Relaxed structures from a DFT study of a free-standing (010) film of 10 cation layers cut from β (C2/m) Ga2O3; indexed on a 12.2 × 3.0 × 5.8 Å cell, with 3 × (O replaced by 2 F) on each face per 69 Å² cell

They can include metastable forms, forms that only their symmetry keeps from distorting, and reference structures, such as a clean host or a free molecule. Many lattices were held, and may come from another functional. Learned potentials proposed many of the starting structures, and made any amorphous part.

A film (12 F, 40 Ga and 54 O atoms), relaxed in r2SCAN+rVV10:
106
Lattice="5.8131 0 0 2.8975 11.8942 0 0 0 30.8" pbc="T T F"
F 5.187 7.913 6.976
F 1.441 0.034 7.373
F 4.401 0.178 7.364
O 2.941 5.632 8.444
Ga 2.928 0.064 8.582
Ga 5.821 0.071 8.588
Ga 5.593 8.2 8.638
F 5.871 5.945 8.659
F 5.848 1.96 8.824
O 2.719 2.058 8.763
O 5.986 10.047 8.798
F 2.907 10.076 8.768
Ga 3.025 3.889 8.863
Ga 2.863 6.812 9.825
O 7.127 7.943 9.94
O 4.388 0.039 9.988
O 1.462 0.074 9.986
Ga 5.804 4.911 10.119
O 4.417 7.85 10.064
Ga 7.317 9.887 10.129
Ga 1.427 2.018 10.223
O 1.566 3.936 10.226
O 4.295 3.901 10.268
Ga 4.385 1.118 11.525
O 2.858 6.006 11.55
Ga 4.337 10.81 11.473
Ga 5.632 7.813 11.602
O 5.906 9.801 11.6
O 2.728 9.936 11.584
O 5.989 1.975 11.666
O 2.797 2.08 11.687
Ga 3.018 4.107 11.734
O 5.848 5.922 11.655
O 4.397 11.825 13.037
O 4.309 0.063 13.069
Ga 2.861 7.037 13.076
O 4.471 7.922 13.131
O 7.087 8.016 13.092
Ga 7.319 10.022 13.105
Ga 1.388 1.866 13.17
O 1.603 3.9 13.174
O 4.224 3.994 13.209
Ga 5.829 4.877 13.176
Ga 4.352 1.073 14.623
O 5.964 1.958 14.649
O 2.845 6.012 14.631
Ga 5.708 7.836 14.626
O 5.935 9.844 14.619
O 2.729 9.944 14.601
Ga 4.341 10.82 14.576
O 2.762 2.059 14.664
Ga 2.979 4.078 14.69
O 5.853 5.91 14.694
O 7.117 8.006 16.136
Ga 7.335 10.025 16.109
O 4.395 11.857 16.105
O 4.302 0.065 16.169
Ga 1.353 1.889 16.174
O 1.58 3.896 16.18
O 4.187 3.997 16.198
Ga 5.8 4.872 16.223
Ga 2.895 7.02 16.177
O 4.507 7.905 16.151
Ga 5.744 7.813 17.63
O 5.959 9.847 17.626
O 2.767 9.941 17.59
Ga 4.371 10.824 17.623
Ga 4.32 1.089 17.724
O 5.929 1.974 17.669
O 2.732 2.069 17.707
Ga 2.964 4.075 17.695
O 2.852 6.01 17.731
O 5.856 5.877 17.763
O 4.532 7.922 19.134
O 7.154 8.026 19.112
Ga 7.374 10.054 19.066
O 4.391 11.868 19.144
Ga 1.278 1.865 19.197
O 1.552 3.853 19.199
O 4.187 3.988 19.215
O 4.317 0.059 19.25
Ga 5.796 4.862 19.326
Ga 2.928 7.065 19.275
O 2.838 9.847 20.531
Ga 5.785 7.964 20.576
O 5.923 9.882 20.574
O 5.877 1.902 20.736
Ga 2.963 3.939 20.67
Ga 4.347 10.857 20.679
O 2.932 5.986 20.811
O 5.82 6.02 20.814
O 2.774 1.995 20.859
Ga 4.322 0.864 20.975
Ga 7.382 9.835 21.937
O 1.632 4.099 22.001
F 4.367 4.128 22.03
F 4.392 7.906 21.975
O 7.077 8.004 22.036
F 4.415 11.891 22.14
Ga 1.24 2.252 22.161
Ga 1.472 6.01 22.218
Ga 4.365 6.016 22.211
O 7.298 11.578 22.356
F 5.798 5.98 23.426
F 2.946 6.124 23.436
F 0.838 1.964 23.824

A film (12 F, 40 Ga and 54 O atoms), relaxed in r2SCAN+rVV10:
106
Lattice="5.8131 0 0 2.8975 11.8942 0 0 0 30.9" pbc="T T F"
F 4.612 7.952 6.998
F 4.41 0.232 7.424
F 1.45 0.066 7.452
Ga 4.812 6.912 8.373
Ga 2.944 0.265 8.634
O 6.072 5.659 8.582
O 3.163 5.775 8.622
Ga 5.824 0.065 8.672
O 2.695 2.154 8.797
F 2.779 10.079 8.815
F 5.943 10.221 8.773
F 5.84 1.969 8.909
Ga 3.064 3.964 9
O 1.464 0.101 10.031
O 4.347 0.052 10.037
O 4.337 7.73 10.045
Ga 2.677 6.867 10.105
Ga 5.828 4.884 10.17
O 7.054 7.98 10.202
Ga 7.228 9.855 10.174
Ga 1.412 2.049 10.307
O 1.633 3.954 10.328
O 4.308 3.873 10.392
Ga 5.594 7.8 11.54
Ga 4.296 10.846 11.544
Ga 4.377 1.1 11.607
O 5.846 9.83 11.599
O 2.683 9.995 11.621
O 5.979 1.97 11.74
O 5.826 5.9 11.717
O 2.817 5.962 11.723
O 2.787 2.056 11.761
Ga 3.041 4.073 11.859
O 4.293 0.059 13.149
O 4.481 7.927 13.142
O 4.38 11.835 13.116
Ga 5.832 4.881 13.243
Ga 2.859 7.062 13.202
O 7.09 8.041 13.179
Ga 7.308 10.016 13.164
Ga 1.375 1.867 13.261
O 1.598 3.881 13.267
O 4.24 3.965 13.321
Ga 4.343 1.069 14.707
O 5.955 1.95 14.736
O 2.854 6.011 14.73
Ga 5.71 7.845 14.657
O 2.724 9.949 14.666
O 5.928 9.853 14.679
Ga 4.334 10.824 14.655
O 2.755 2.054 14.751
Ga 2.979 4.075 14.787
O 5.856 5.917 14.759
O 4.513 7.912 16.201
O 7.119 8.013 16.206
Ga 7.334 10.023 16.177
O 4.392 11.858 16.184
O 4.299 0.061 16.251
Ga 1.349 1.889 16.258
O 1.577 3.899 16.262
O 4.19 3.997 16.286
Ga 5.799 4.882 16.291
Ga 2.898 7.033 16.267
Ga 5.745 7.82 17.689
O 5.958 9.85 17.698
O 2.767 9.939 17.662
Ga 4.37 10.824 17.701
Ga 4.318 1.09 17.803
O 5.927 1.975 17.75
O 2.731 2.071 17.787
Ga 2.964 4.08 17.778
O 5.856 5.885 17.832
O 2.855 6.016 17.814
Ga 7.375 10.055 19.138
O 4.534 7.929 19.2
O 7.154 8.031 19.185
O 4.39 11.87 19.22
O 4.316 0.059 19.328
Ga 1.279 1.867 19.277
O 1.552 3.858 19.276
O 4.189 3.993 19.295
Ga 5.797 4.87 19.396
Ga 2.93 7.074 19.354
Ga 5.785 7.969 20.644
O 2.838 9.85 20.606
O 5.923 9.886 20.648
Ga 2.964 3.944 20.749
O 5.876 1.905 20.813
Ga 4.346 10.859 20.756
O 2.773 2 20.934
O 2.932 5.991 20.887
O 5.819 6.026 20.885
Ga 4.322 0.867 21.051
F 4.391 7.914 22.044
Ga 7.381 9.839 22.012
O 1.632 4.104 22.077
F 4.366 4.135 22.109
O 7.075 8.009 22.109
F 1.517 0 22.216
Ga 1.239 2.258 22.237
Ga 1.471 6.017 22.29
Ga 4.365 6.024 22.284
O 7.298 11.582 22.433
F 5.798 5.988 23.499
F 2.945 6.132 23.508
F 0.848 1.967 23.902

A film (12 F, 40 Ga and 54 O atoms), relaxed in r2SCAN+rVV10:
106
Lattice="5.8131 0 0 2.8975 11.8942 0 0 0 30.7" pbc="T T F"
F 5.189 7.908 6.977
F 1.449 0.031 7.371
F 4.409 0.175 7.362
O 2.95 5.628 8.442
Ga 0.016 0.068 8.586
Ga 2.936 0.062 8.581
Ga 5.599 8.199 8.637
F 5.879 5.94 8.657
F 5.856 1.958 8.821
O 2.727 2.054 8.763
O 5.994 10.044 8.796
F 2.915 10.073 8.768
Ga 3.033 3.885 8.861
Ga 2.869 6.808 9.823
O 7.134 7.94 9.938
O 4.396 0.037 9.985
O 1.469 0.071 9.986
Ga 5.811 4.907 10.118
O 4.423 7.846 10.063
Ga 7.324 9.884 10.127
Ga 1.434 2.014 10.223
O 1.573 3.932 10.224
O 4.302 3.897 10.268
Ga 4.391 1.118 11.52
O 2.863 6.002 11.547
Ga 4.343 10.809 11.476
Ga 5.637 7.809 11.6
O 5.911 9.799 11.599
O 2.733 9.935 11.583
O 5.995 1.973 11.664
O 2.803 2.077 11.687
Ga 3.023 4.103 11.733
O 5.853 5.918 11.654
O 4.401 11.825 13.041
O 4.313 0.063 13.064
Ga 2.864 7.031 13.073
O 4.474 7.916 13.128
O 7.091 8.013 13.091
Ga 7.321 10.021 13.102
Ga 1.391 1.865 13.171
O 1.607 3.897 13.173
O 4.228 3.988 13.209
Ga 5.832 4.872 13.174
Ga 4.354 1.076 14.615
O 2.846 6.003 14.626
Ga 5.71 7.831 14.621
O 5.934 9.842 14.615
O 2.729 9.948 14.598
Ga 4.342 10.824 14.585
O 5.966 1.962 14.651
O 2.762 2.059 14.666
Ga 2.982 4.072 14.692
O 5.854 5.902 14.694
O 4.507 7.89 16.143
O 7.118 7.997 16.125
Ga 7.33 10.027 16.101
O 4.394 11.864 16.114
O 4.301 0.073 16.163
Ga 1.349 1.892 16.182
O 1.583 3.894 16.19
O 4.188 3.986 16.203
Ga 5.799 4.862 16.221
Ga 2.893 7.011 16.172
Ga 5.747 7.804 17.616
O 5.955 9.842 17.605
O 2.766 9.938 17.57
Ga 4.37 10.827 17.637
Ga 4.312 1.103 17.71
O 5.92 2 17.678
O 2.722 2.085 17.727
Ga 2.971 4.069 17.705
O 2.849 5.994 17.727
O 5.85 5.862 17.763
Ga 7.373 10.055 19.043
O 4.525 7.905 19.113
O 7.141 7.996 19.089
O 4.314 0.073 19.229
Ga 1.248 1.86 19.22
O 4.176 3.993 19.249
O 4.386 11.867 19.153
O 1.538 3.858 19.276
Ga 5.782 4.878 19.339
Ga 2.92 7.062 19.263
Ga 5.769 7.996 20.547
O 2.836 9.808 20.473
O 5.956 9.885 20.504
Ga 2.928 3.926 20.696
Ga 4.343 10.835 20.715
O 5.92 1.872 20.789
O 2.918 5.993 20.82
O 5.83 6.041 20.829
Ga 4.319 0.894 20.937
O 2.772 2.022 20.911
Ga 7.393 9.917 21.888
F 1.599 4.288 22.048
F 4.387 7.916 21.954
O 7.052 8.092 22.042
F 4.271 4.146 22.072
Ga 1.313 1.478 22.222
Ga 4.39 6.028 22.209
Ga 7.318 6.229 22.224
O 4.537 11.619 22.284
O 7.413 11.647 22.332
F 5.833 6.014 23.416
F 2.963 6.176 23.438
F 1.141 2.333 23.723

A film (12 F, 40 Ga and 54 O atoms), relaxed in r2SCAN+rVV10:
106
Lattice="5.8131 0 0 2.8975 11.8942 0 0 0 30.8" pbc="T T F"
F 5.147 7.777 6.991
F 2.913 0.081 7.357
F 5.817 0.074 7.516
Ga 4.289 0.983 8.397
Ga 4.442 11.022 8.369
O 2.904 5.805 8.453
O 2.907 2.271 8.611
F 5.894 5.887 8.68
Ga 5.62 7.932 8.67
O 5.818 9.819 8.735
F 5.743 2.204 8.786
F 2.999 9.813 8.76
Ga 3.033 4.087 8.875
Ga 2.849 6.882 9.918
O 4.333 0.042 9.986
O 1.48 0.06 9.973
O 7.119 7.972 9.983
Ga 7.251 9.992 10.025
Ga 1.452 1.94 10.097
O 4.455 7.768 10.131
O 1.578 3.888 10.179
Ga 5.837 4.879 10.193
O 4.271 3.994 10.291
Ga 4.392 1.083 11.528
O 2.688 9.971 11.524
Ga 4.308 10.84 11.474
O 6 1.961 11.589
O 2.801 2.073 11.626
O 2.822 5.988 11.589
Ga 5.663 7.836 11.635
O 5.888 9.827 11.577
O 5.878 5.924 11.693
Ga 3.01 4.082 11.751
O 4.387 11.842 13.035
O 4.302 0.063 13.076
Ga 1.371 1.875 13.121
Ga 2.862 7.037 13.098
O 7.091 8.029 13.101
Ga 7.317 10.026 13.068
O 1.594 3.887 13.168
O 4.222 3.984 13.225
Ga 5.823 4.876 13.205
O 4.472 7.924 13.15
Ga 4.346 1.082 14.618
O 5.958 1.966 14.623
O 2.84 6.008 14.645
O 5.93 9.847 14.616
O 2.726 9.944 14.579
Ga 4.337 10.822 14.563
O 2.755 2.064 14.652
Ga 2.978 4.073 14.71
O 5.848 5.917 14.711
Ga 5.701 7.846 14.652
Ga 1.347 1.899 16.147
O 7.111 8.011 16.148
Ga 7.335 10.02 16.09
O 4.392 11.865 16.087
O 4.299 0.061 16.156
O 1.576 3.9 16.184
O 4.185 3.997 16.22
Ga 5.796 4.875 16.236
Ga 2.889 7.029 16.182
O 4.501 7.913 16.178
O 5.953 9.835 17.631
O 2.767 9.932 17.574
Ga 4.369 10.823 17.594
Ga 4.323 1.09 17.702
O 5.933 1.977 17.65
O 2.739 2.082 17.699
Ga 2.966 4.079 17.733
O 2.849 6.01 17.725
Ga 5.729 7.822 17.678
O 5.848 5.894 17.764
Ga 7.371 10.029 19.048
O 4.425 11.872 19.106
O 4.285 0.041 19.212
Ga 1.312 1.889 19.164
O 1.538 3.88 19.223
O 4.549 7.907 19.211
O 7.163 8.02 19.174
O 4.152 4.025 19.275
Ga 5.772 4.894 19.326
Ga 2.94 7.03 19.272
O 2.819 9.941 20.508
O 5.94 9.836 20.62
Ga 4.386 10.826 20.605
O 5.919 1.821 20.669
Ga 5.816 7.887 20.704
O 2.771 2.025 20.817
Ga 2.904 4.045 20.775
O 2.884 5.99 20.814
O 5.845 6.007 20.827
Ga 4.313 0.935 20.882
Ga 7.395 10.035 21.925
F 4.466 3.866 22.039
F 4.293 8.152 22.015
Ga 1.272 1.985 22.129
O 1.471 3.872 22.065
F 4.443 11.833 22.118
O 7.27 8.218 22.189
O 7.266 11.753 22.347
Ga 5.909 5.075 22.432
Ga 2.84 6.931 22.402
F 4.37 6.021 23.284
F 7.279 6.028 23.443
F 0.803 1.828 23.809

A film (12 F, 40 Ga and 54 O atoms), relaxed in r2SCAN+rVV10:
106
Lattice="5.8131 0 0 2.8975 11.8942 0 0 0 30.8" pbc="T T F"
F 3.535 4.132 6.99
F 5.783 11.828 7.356
F 8.685 11.837 7.517
Ga 4.251 0.888 8.38
Ga 4.406 10.927 8.387
O 5.79 6.101 8.454
O 5.788 9.636 8.609
O 2.873 2.087 8.737
Ga 3.071 3.972 8.671
F 2.8 6.021 8.678
F 5.693 2.096 8.767
F 2.952 9.704 8.776
Ga 5.662 7.818 8.874
Ga 5.846 5.021 9.918
Ga 1.443 1.916 10.032
O 1.575 3.934 9.985
O 4.358 11.866 9.974
O 7.211 11.85 9.985
O 4.238 4.14 10.131
Ga 7.243 9.968 10.085
Ga 2.858 7.024 10.192
O 7.119 8.019 10.177
O 4.423 7.914 10.289
Ga 4.387 1.068 11.495
O 6.006 1.939 11.533
Ga 4.304 10.824 11.508
O 2.808 2.081 11.581
Ga 3.036 4.067 11.64
O 5.873 5.916 11.589
O 5.894 9.834 11.621
O 2.694 9.95 11.579
O 2.817 5.979 11.69
Ga 5.688 7.822 11.745
O 4.397 11.854 13.046
O 4.313 0.075 13.065
Ga 1.374 1.89 13.084
O 1.608 3.878 13.106
Ga 5.836 4.866 13.099
Ga 7.323 10.039 13.103
O 4.227 3.979 13.154
Ga 2.875 7.024 13.202
O 4.477 7.918 13.221
O 7.106 8.017 13.163
Ga 4.362 1.092 14.609
O 5.974 1.972 14.604
O 2.768 2.063 14.63
O 5.944 9.846 14.636
O 2.744 9.95 14.596
Ga 4.355 10.831 14.572
Ga 3.006 4.048 14.665
O 5.862 5.886 14.651
O 2.854 5.976 14.704
Ga 5.727 7.821 14.696
O 4.319 0.064 16.147
Ga 1.36 1.902 16.133
Ga 7.351 10.023 16.102
O 4.411 11.869 16.095
O 1.599 3.887 16.169
O 4.206 3.978 16.194
Ga 5.817 4.859 16.189
Ga 2.909 7.013 16.227
O 4.52 7.895 16.203
O 7.133 7.998 16.163
O 5.953 1.971 17.646
O 5.973 9.827 17.636
O 2.789 9.926 17.577
Ga 4.39 10.82 17.597
Ga 4.345 1.084 17.699
O 2.759 2.072 17.693
Ga 2.993 4.059 17.714
O 5.866 5.875 17.733
Ga 5.754 7.806 17.695
O 2.867 5.989 17.753
Ga 7.392 10.021 19.053
O 4.447 11.865 19.109
O 4.307 0.033 19.208
Ga 1.333 1.883 19.158
O 1.56 3.869 19.217
O 4.57 7.894 19.22
O 7.184 8.009 19.177
O 4.175 4.01 19.265
Ga 5.794 4.881 19.303
Ga 2.961 7.019 19.291
O 2.842 9.93 20.51
O 5.959 9.825 20.622
Ga 4.407 10.82 20.608
O 5.943 1.809 20.668
Ga 5.834 7.876 20.714
O 2.793 2.015 20.813
Ga 2.925 4.033 20.766
O 2.907 5.977 20.825
O 5.867 5.993 20.812
Ga 4.335 0.928 20.879
Ga 7.415 10.026 21.926
F 4.487 3.853 22.031
F 4.312 8.14 22.022
Ga 1.296 1.976 22.127
O 1.495 3.862 22.06
F 4.465 11.823 22.122
O 7.29 8.208 22.19
O 7.287 11.744 22.344
Ga 5.93 5.061 22.418
Ga 2.859 6.917 22.412
F 4.394 6.006 23.281
F 1.482 6.015 23.442
F 0.836 1.82 23.81

A film (12 F, 40 Ga and 54 O atoms), relaxed in r2SCAN+rVV10:
106
Lattice="5.8131 0 0 2.8975 11.8942 0 0 0 30.8" pbc="T T F"
F 5.15 7.774 7.013
F 2.923 0.076 7.382
F 5.828 0.067 7.542
Ga 4.293 0.979 8.422
Ga 4.448 11.018 8.396
O 2.905 5.801 8.476
O 2.91 2.266 8.636
F 5.896 5.883 8.7
Ga 5.623 7.929 8.692
F 5.747 2.199 8.808
F 3.004 9.808 8.791
O 5.823 9.815 8.76
Ga 3.035 4.083 8.898
Ga 2.851 6.878 9.941
O 4.339 0.038 10.011
O 1.486 0.055 10.001
O 7.122 7.967 10.007
Ga 1.457 1.935 10.12
Ga 7.255 9.988 10.052
O 1.58 3.884 10.202
Ga 5.84 4.876 10.214
O 4.458 7.763 10.153
O 4.275 3.99 10.312
Ga 4.311 10.836 11.502
Ga 4.397 1.079 11.554
O 6.006 1.956 11.614
O 2.805 2.068 11.65
O 2.825 5.981 11.609
O 5.891 9.823 11.602
O 2.691 9.967 11.552
O 5.881 5.921 11.714
Ga 5.667 7.833 11.657
Ga 3.014 4.075 11.774
O 4.306 0.059 13.102
Ga 1.374 1.869 13.146
Ga 2.866 7.031 13.117
O 7.094 8.024 13.124
Ga 7.32 10.021 13.095
O 4.39 11.836 13.064
O 1.597 3.881 13.191
O 4.227 3.977 13.246
Ga 5.827 4.87 13.223
O 4.474 7.92 13.171
Ga 4.349 1.076 14.646
O 5.961 1.96 14.649
O 5.933 9.844 14.64
O 2.727 9.94 14.609
Ga 4.339 10.817 14.593
O 2.757 2.056 14.677
Ga 2.983 4.064 14.731
O 5.85 5.913 14.729
O 2.842 6 14.661
Ga 5.703 7.843 14.673
Ga 7.335 10.015 16.12
O 4.39 11.858 16.119
O 4.303 0.055 16.185
Ga 1.349 1.892 16.175
O 1.579 3.891 16.205
O 4.189 3.986 16.241
Ga 5.798 4.867 16.249
Ga 2.887 7.026 16.193
O 4.498 7.913 16.196
O 7.11 8.009 16.169
O 2.76 9.923 17.614
Ga 4.36 10.82 17.628
Ga 4.333 1.08 17.733
O 5.939 1.974 17.682
O 2.745 2.072 17.725
O 2.845 6.002 17.73
Ga 5.722 7.821 17.7
O 5.945 9.833 17.656
Ga 2.967 4.07 17.751
O 5.847 5.893 17.77
Ga 7.352 10.016 19.086
O 4.405 11.865 19.144
O 4.297 0.033 19.246
Ga 1.326 1.891 19.197
O 1.546 3.884 19.244
O 4.541 7.893 19.234
O 7.145 8.011 19.193
O 4.153 4.032 19.296
Ga 5.777 4.893 19.328
Ga 2.926 7.027 19.27
O 5.901 9.822 20.629
O 2.788 9.904 20.573
Ga 4.349 10.809 20.636
O 5.928 1.862 20.706
Ga 5.793 7.842 20.735
O 2.787 2.027 20.822
Ga 2.92 4.085 20.792
O 2.862 6.034 20.831
Ga 4.332 0.947 20.907
O 5.84 5.954 20.851
Ga 7.314 10.042 21.956
O 1.576 3.868 22.125
F 4.402 3.945 22.124
F 4.334 8.083 22.082
F 4.437 11.832 22.138
Ga 1.324 1.972 22.152
O 7.151 8.217 22.215
Ga 5.958 4.936 22.431
Ga 2.771 7.069 22.375
O 7.245 11.761 22.368
F 0.711 1.845 23.782
F 5.874 6.041 23.762
F 3.001 6.096 23.787
